Relaxed structures from a DFT study of Al substituting for Si at the Σ5 (310)[001] symmetric tilt grain boundary in fluorite NiSi2

They can include metastable forms and reference structures, such as a clean host or a free molecule. Learned potentials proposed many of the starting structures, and made any amorphous part.

A slab (AlNi56Si111), relaxed in r2SCAN with the first 26 atoms held:
168
Lattice="5.3861 8.5162 0 -5.3861 8.5162 0 0 0 37.64" pbc="T T F"
Ni -0.23 6.217 18.13
Ni -0.23 14.733 18.13
Si -4.056 10.479 18.212
Si 1.33 10.479 18.212
Si -1.439 10.577 18.234
Si 3.947 10.577 18.234
Si -1.525 4.531 19.101
Si -1.525 13.046 19.101
Si 1.354 4.805 19.171
Ni -2.628 8.946 19.198
Ni 2.758 8.946 19.198
Si 1.354 13.321 19.171
Ni -4.043 7.02 19.839
Si -1.496 6.996 19.829
Ni 1.343 7.019 19.839
Si 3.89 6.996 19.829
Si 0.082 2.97 19.974
Si 0.082 11.487 19.974
Ni -2.606 5.163 21.07
Ni 2.78 5.162 21.07
Si -3.947 8.991 21.174
Si 1.439 8.991 21.174
Si -1.452 9.127 21.224
Si 3.934 9.127 21.224
Ni 0.034 2.175 22.011
Ni 0.034 10.691 22.011
Si 2.573 4.276 6.523
Si 2.541 12.712 6.506
Si 1.284 10.887 7.248
Si 1.28 2.486 7.262
Si -0.936 3.346 7.664
Si -0.933 11.856 7.653
Si 0.901 5.015 8.094
Si 0.876 13.472 8.063
Ni -0.066 1.052 8.222
Ni -0.211 9.615 8.185
Al 1.307 7.836 8.756
Si -4.013 7.899 8.889
Si -1.559 7.902 8.916
Si 3.856 7.899 8.893
Ni 2.55 12.027 8.981
Ni -2.826 12.098 9
Ni -0.149 6.188 9.793
Si -4.134 10.416 9.84
Si -1.498 10.411 9.816
Si 1.211 10.367 9.809
Si 3.905 10.362 9.791
Ni -0.034 14.766 9.754
Si -1.451 13.066 10.55
Si -1.5 4.495 10.571
Si 1.21 4.496 10.608
Si 1.232 12.996 10.586
Ni -2.828 8.786 10.787
Ni 2.554 8.755 10.761
Si 1.192 7.046 11.434
Si -1.473 7.055 11.423
Si 3.935 7.051 11.389
Ni -0.13 2.779 11.506
Si -4.172 7.064 11.459
Ni -0.12 11.316 11.504
Ni -2.832 5.371 12.333
Ni 2.573 5.374 12.321
Si -4.187 9.618 12.389
Si -1.462 9.638 12.37
Si 1.206 9.612 12.363
Si 3.908 9.621 12.361
Si -1.487 3.668 13.132
Si 1.234 3.665 13.149
Si -1.481 12.189 13.134
Ni -0.153 7.91 13.18
Si 1.225 12.182 13.158
Ni -0.157 16.419 13.177
Si -1.507 6.241 14.02
Si 1.222 6.245 13.995
Si 3.878 6.238 14.022
Ni 2.566 10.502 14.049
Si 1.212 14.754 14.009
Ni -2.815 10.502 14.056
Ni -0.13 4.534 14.797
Ni -0.138 13.046 14.812
Si -4.184 8.795 14.865
Si -1.472 8.793 14.885
Si 1.202 8.796 14.865
Si 3.911 8.794 14.88
Si -1.455 2.856 15.697
Si 1.21 2.863 15.706
Ni -2.867 7.13 15.726
Ni 2.519 7.132 15.726
Si -1.458 11.37 15.704
Si 1.209 11.376 15.706
Ni -0.098 1.149 16.544
Si -1.498 5.406 16.482
Si 1.181 5.404 16.517
Ni -0.097 9.664 16.548
Si -1.502 13.924 16.486
Si 1.181 13.919 16.521
Ni -2.832 12.257 17.337
Ni 2.558 12.255 17.334
Si -1.476 7.992 17.39
Si 3.911 7.993 17.389
Si -4.137 7.938 17.6
Si 1.249 7.938 17.6
Si -4.003 6.657 22.082
Si 1.384 6.657 22.082
Si -1.303 6.675 22.176
Si 4.083 6.675 22.176
Si -1.335 3.992 22.71
Si 1.429 3.997 22.71
Si -1.335 12.508 22.71
Si 1.429 12.513 22.71
Ni -2.645 8.307 23.074
Ni 2.741 8.307 23.074
Ni 0.05 5.703 23.704
Si -4.003 10.021 23.746
Si 1.383 10.021 23.746
Ni 0.05 14.219 23.704
Si -1.296 10.025 23.768
Si 4.09 10.025 23.768
Si -4.014 7.4 24.64
Si 1.372 7.4 24.64
Ni -2.651 11.719 24.561
Ni 2.735 11.72 24.56
Si -1.278 7.413 24.668
Si 4.108 7.413 24.668
Ni 0.054 0.623 25.442
Si 1.382 4.849 25.398
Si -1.29 4.852 25.392
Ni 0.054 9.139 25.442
Si -1.29 13.368 25.392
Si 1.382 13.366 25.398
Si -1.314 2.314 26.279
Si 1.408 2.314 26.28
Ni -2.649 6.516 26.29
Ni 2.737 6.516 26.289
Si -1.314 10.83 26.28
Si 1.408 10.831 26.279
Ni 0.044 3.988 27.087
Si -3.963 8.264 27.103
Si -1.329 8.265 27.103
Si 1.423 8.264 27.103
Si 4.057 8.265 27.103
Ni 0.044 12.504 27.087
Ni -2.643 9.94 27.924
Ni 2.743 9.941 27.924
Si -1.293 5.669 27.983
Si 1.383 5.668 27.982
Si -1.293 14.185 27.982
Si 1.383 14.184 27.982
Ni 0.044 7.409 28.638
Ni 0.044 15.925 28.638
Si -1.334 3.155 28.884
Si 1.425 3.152 28.878
Si -1.334 11.671 28.884
Si 1.426 11.668 28.878
Ni -2.649 4.889 29.619
Ni 2.737 4.889 29.618
Si -3.997 9.032 29.714
Si -1.296 9.033 29.721
Si 1.389 9.032 29.714
Si 4.09 9.034 29.72
Ni 0.048 2.18 30.316
Ni 0.048 10.697 30.316
Si -1.156 6.487 30.467
Si 1.247 6.485 30.468
Si -1.158 15.003 30.468
Si 1.246 15.001 30.468
Ni -2.649 7.994 31.139
Ni 2.737 7.997 31.139

A slab (AlNi56Si111), relaxed in r2SCAN with the first 26 atoms held:
168
Lattice="5.3861 8.5162 0 -5.3861 8.5162 0 0 0 37.64" pbc="T T F"
Ni -0.23 6.217 18.13
Ni -0.23 14.733 18.13
Si -4.056 10.479 18.212
Si 1.33 10.479 18.212
Si -1.439 10.577 18.234
Si 3.947 10.577 18.234
Si -1.525 4.531 19.101
Si -1.525 13.046 19.101
Si 1.354 4.805 19.171
Ni -2.628 8.946 19.198
Ni 2.758 8.946 19.198
Si 1.354 13.321 19.171
Ni -4.043 7.02 19.839
Si -1.496 6.996 19.829
Ni 1.343 7.019 19.839
Si 3.89 6.996 19.829
Si 0.082 2.97 19.974
Si 0.082 11.487 19.974
Ni -2.606 5.163 21.07
Ni 2.78 5.162 21.07
Si -3.947 8.991 21.174
Si 1.439 8.991 21.174
Si -1.452 9.127 21.224
Si 3.934 9.127 21.224
Ni 0.034 2.175 22.011
Ni 0.034 10.691 22.011
Si 2.502 12.623 6.561
Si 2.544 4.544 6.667
Al -3.871 10.882 7.171
Si 0.702 11.413 7.476
Si -0.941 3.175 7.6
Si -0.936 13.153 8.031
Si 0.739 4.911 8.1
Ni -0.096 1.035 8.203
Si 1.452 14.009 8.168
Ni -0.102 9.444 8.263
Si -4.02 7.913 8.796
Si -1.57 7.867 8.942
Si 1.387 7.865 8.903
Si 3.809 7.907 8.872
Ni -2.807 12.087 9.036
Ni 2.551 12.14 9.024
Ni -0.156 14.703 9.7
Ni -0.072 6.235 9.784
Si -1.515 10.345 9.753
Si -4.152 10.425 9.826
Si 1.228 10.405 9.772
Si 3.916 10.421 9.773
Si -1.459 4.538 10.583
Si 1.218 4.491 10.606
Si -1.454 12.991 10.598
Si 1.202 13.014 10.627
Ni -2.884 8.708 10.755
Ni 2.579 8.81 10.774
Si -4.231 7.026 11.448
Si -1.46 7.038 11.429
Si 1.215 7.084 11.447
Si 3.928 7.069 11.397
Ni -0.124 2.804 11.52
Ni -0.131 11.281 11.498
Ni -2.841 5.372 12.339
Ni 2.582 5.389 12.311
Si -1.492 9.607 12.321
Si -4.193 9.61 12.362
Si 1.212 9.625 12.373
Si 3.92 9.649 12.37
Si -1.492 3.673 13.142
Si 1.239 3.682 13.145
Si -1.482 12.18 13.139
Ni -0.151 7.918 13.175
Si 1.22 12.169 13.154
Ni -0.166 16.421 13.179
Si -1.512 6.247 14.015
Si 3.878 6.243 14.026
Si 1.221 6.25 14.001
Ni -2.816 10.5 14.031
Si 1.213 14.765 14.018
Ni 2.57 10.503 14.064
Ni -0.129 4.542 14.797
Ni -0.136 13.048 14.805
Si -4.184 8.796 14.857
Si -1.471 8.801 14.876
Si 1.2 8.799 14.867
Si 3.908 8.793 14.883
Si -1.452 2.862 15.7
Si 1.21 2.862 15.693
Ni -2.862 7.138 15.73
Ni 2.517 7.132 15.73
Si -1.459 11.366 15.697
Si 1.209 11.38 15.71
Ni -0.094 1.15 16.541
Si -1.499 5.411 16.482
Si 1.18 5.406 16.52
Ni -0.098 9.667 16.549
Si -1.503 13.923 16.484
Si 1.183 13.924 16.519
Ni -2.832 12.253 17.331
Ni 2.558 12.259 17.336
Si -1.475 7.995 17.391
Si 3.912 7.995 17.39
Si -4.136 7.941 17.602
Si 1.247 7.938 17.6
Si -4.003 6.657 22.083
Si 1.383 6.657 22.083
Si -1.303 6.675 22.177
Si 4.083 6.674 22.177
Si -1.335 3.992 22.71
Si 1.429 3.997 22.711
Si -1.335 12.508 22.71
Si 1.429 12.513 22.71
Ni -2.645 8.307 23.074
Ni 2.741 8.307 23.074
Ni 0.05 5.703 23.705
Si -4.003 10.021 23.746
Si 1.383 10.021 23.746
Ni 0.05 14.219 23.705
Si -1.296 10.025 23.769
Si 4.091 10.025 23.769
Si -4.013 7.4 24.641
Si 1.373 7.4 24.641
Ni -2.651 11.72 24.561
Ni 2.735 11.72 24.561
Si -1.278 7.413 24.669
Si 4.108 7.413 24.669
Ni 0.055 0.623 25.443
Si -1.29 4.852 25.393
Si 1.382 4.85 25.399
Ni 0.054 9.139 25.443
Si -1.289 13.368 25.394
Si 1.382 13.366 25.398
Si -1.313 2.314 26.28
Si 1.408 2.315 26.281
Ni -2.649 6.516 26.291
Ni 2.737 6.517 26.291
Si -1.313 10.83 26.28
Si 1.408 10.831 26.28
Ni 0.044 3.989 27.088
Si -3.962 8.265 27.104
Si -1.328 8.265 27.104
Si 1.424 8.265 27.104
Si 4.057 8.266 27.104
Ni 0.044 12.505 27.088
Ni -2.642 9.941 27.925
Ni 2.744 9.942 27.925
Si -1.293 5.67 27.984
Si 1.383 5.669 27.983
Si -1.293 14.185 27.983
Si 1.383 14.185 27.984
Ni 0.045 7.41 28.639
Ni 0.044 15.926 28.639
Si -1.333 3.156 28.885
Si 1.426 3.153 28.879
Si -1.333 11.671 28.885
Si 1.426 11.669 28.879
Ni -2.649 4.89 29.621
Ni 2.737 4.89 29.62
Si -3.996 9.032 29.715
Si -1.296 9.034 29.722
Si 1.39 9.033 29.715
Si 4.09 9.035 29.721
Ni 0.049 2.182 30.317
Ni 0.049 10.698 30.317
Si -1.155 6.488 30.469
Si 1.248 6.486 30.47
Si -1.158 15.004 30.469
Si 1.246 15.002 30.47
Ni -2.648 7.996 31.14
Ni 2.738 7.998 31.141

A slab (AlNi56Si111), relaxed in r2SCAN with the first 26 atoms held:
168
Lattice="5.3861 8.5162 0 -5.3861 8.5162 0 0 0 37.64" pbc="T T F"
Ni -0.23 6.217 18.13
Ni -0.23 14.733 18.13
Si -4.056 10.479 18.212
Si 1.33 10.479 18.212
Si -1.439 10.577 18.234
Si 3.947 10.577 18.234
Si -1.525 4.531 19.101
Si -1.525 13.046 19.101
Si 1.354 4.805 19.171
Ni -2.628 8.946 19.198
Ni 2.758 8.946 19.198
Si 1.354 13.321 19.171
Ni -4.043 7.02 19.839
Si -1.496 6.996 19.829
Ni 1.343 7.019 19.839
Si 3.89 6.996 19.829
Si 0.082 2.97 19.974
Si 0.082 11.487 19.974
Ni -2.606 5.163 21.07
Ni 2.78 5.162 21.07
Si -3.947 8.991 21.174
Si 1.439 8.991 21.174
Si -1.452 9.127 21.224
Si 3.934 9.127 21.224
Ni 0.034 2.175 22.011
Ni 0.034 10.691 22.011
Si 2.61 12.637 6.53
Si 2.39 4.459 6.567
Si 1.381 2.473 7.293
Si 0.872 11.362 7.411
Si -0.943 3.168 7.644
Al -0.97 13.089 7.933
Si 0.699 4.911 8.078
Ni -0.054 1.012 8.191
Ni -0.093 9.499 8.247
Si 1.43 13.911 8.158
Si -4.012 7.863 8.832
Si -1.557 7.894 8.929
Si 1.38 7.892 8.892
Si 3.832 7.875 8.852
Ni -2.881 12.061 9.025
Ni 2.586 12.111 9.041
Ni -0.123 14.694 9.726
Ni -0.073 6.251 9.773
Si -1.51 10.375 9.758
Si 1.242 10.409 9.781
Si 3.946 10.391 9.784
Si -4.164 10.4 9.857
Si -1.453 4.546 10.599
Si 1.2 4.499 10.612
Si -1.481 12.996 10.573
Si 1.216 13.003 10.626
Ni -2.869 8.725 10.761
Ni 2.594 8.792 10.754
Si -1.459 7.045 11.421
Si 1.225 7.075 11.438
Si 3.937 7.056 11.399
Ni -0.126 2.801 11.534
Si -4.214 7.031 11.453
Ni -0.129 11.286 11.494
Ni -2.833 5.376 12.343
Ni 2.583 5.381 12.31
Si -1.481 9.615 12.329
Si -4.187 9.61 12.376
Si 1.219 9.621 12.36
Si 3.917 9.64 12.371
Si -1.492 3.673 13.149
Si -1.478 12.179 13.133
Si 1.242 3.679 13.151
Ni -0.141 7.913 13.163
Si 1.22 12.174 13.153
Ni -0.161 16.422 13.179
Si -1.504 6.248 14.019
Si 1.224 6.247 13.999
Si 3.879 6.242 14.022
Ni -2.81 10.5 14.036
Si 1.216 14.764 14.018
Ni 2.564 10.503 14.058
Ni -0.126 4.541 14.8
Ni -0.136 13.049 14.805
Si -4.181 8.796 14.862
Si -1.465 8.797 14.872
Si 1.2 8.798 14.864
Si 3.908 8.794 14.882
Si -1.454 2.861 15.697
Si 1.213 2.862 15.696
Ni -2.859 7.138 15.729
Ni 2.518 7.132 15.728
Si -1.457 11.369 15.7
Si 1.207 11.379 15.708
Ni -0.096 1.151 16.541
Si -1.497 5.41 16.483
Si 1.182 5.406 16.522
Ni -0.098 9.665 16.548
Si -1.503 13.923 16.484
Si 1.184 13.924 16.519
Ni -2.831 12.253 17.334
Ni 2.558 12.258 17.334
Si -1.474 7.995 17.392
Si 3.912 7.996 17.389
Si -4.135 7.941 17.601
Si 1.248 7.938 17.599
Si -4.003 6.657 22.082
Si 1.383 6.656 22.082
Si -1.303 6.675 22.176
Si 4.084 6.674 22.176
Si -1.335 3.991 22.71
Si 1.429 3.996 22.71
Si -1.335 12.507 22.71
Si 1.43 12.513 22.71
Ni -2.645 8.307 23.074
Ni 2.741 8.306 23.074
Ni 0.05 5.702 23.704
Si -4.003 10.02 23.746
Si 1.383 10.02 23.745
Ni 0.05 14.218 23.705
Si -1.296 10.024 23.769
Si 4.091 10.024 23.768
Si -4.013 7.399 24.641
Si 1.373 7.399 24.64
Ni -2.651 11.719 24.561
Ni 2.735 11.719 24.56
Si -1.278 7.412 24.668
Si 4.108 7.412 24.668
Ni 0.055 0.622 25.443
Si 1.382 4.849 25.398
Si -1.289 4.851 25.392
Ni 0.054 9.138 25.443
Si -1.289 13.367 25.393
Si 1.382 13.365 25.398
Si -1.313 2.313 26.28
Si 1.408 2.313 26.28
Ni -2.649 6.515 26.29
Ni 2.737 6.515 26.29
Si -1.313 10.829 26.28
Si 1.408 10.83 26.28
Ni 0.044 3.988 27.087
Si -3.962 8.264 27.104
Si -1.328 8.264 27.104
Si 1.424 8.264 27.103
Si 4.058 8.264 27.104
Ni 0.045 12.504 27.087
Ni -2.642 9.94 27.924
Ni 2.744 9.94 27.924
Si -1.293 5.668 27.983
Si 1.383 5.668 27.982
Si -1.293 14.184 27.983
Si 1.383 14.184 27.983
Ni 0.045 7.409 28.638
Ni 0.045 15.925 28.638
Si -1.333 3.154 28.885
Si 1.426 3.151 28.878
Si -1.333 11.67 28.884
Si 1.426 11.668 28.879
Ni -2.649 4.889 29.62
Ni 2.737 4.888 29.619
Si -3.996 9.031 29.715
Si -1.296 9.033 29.721
Si 1.39 9.032 29.714
Si 4.091 9.033 29.72
Ni 0.049 2.18 30.316
Ni 0.049 10.696 30.316
Si -1.155 6.486 30.468
Si 1.248 6.484 30.469
Si -1.157 15.002 30.468
Si 1.246 15 30.469
Ni -2.648 7.994 31.139
Ni 2.738 7.997 31.14
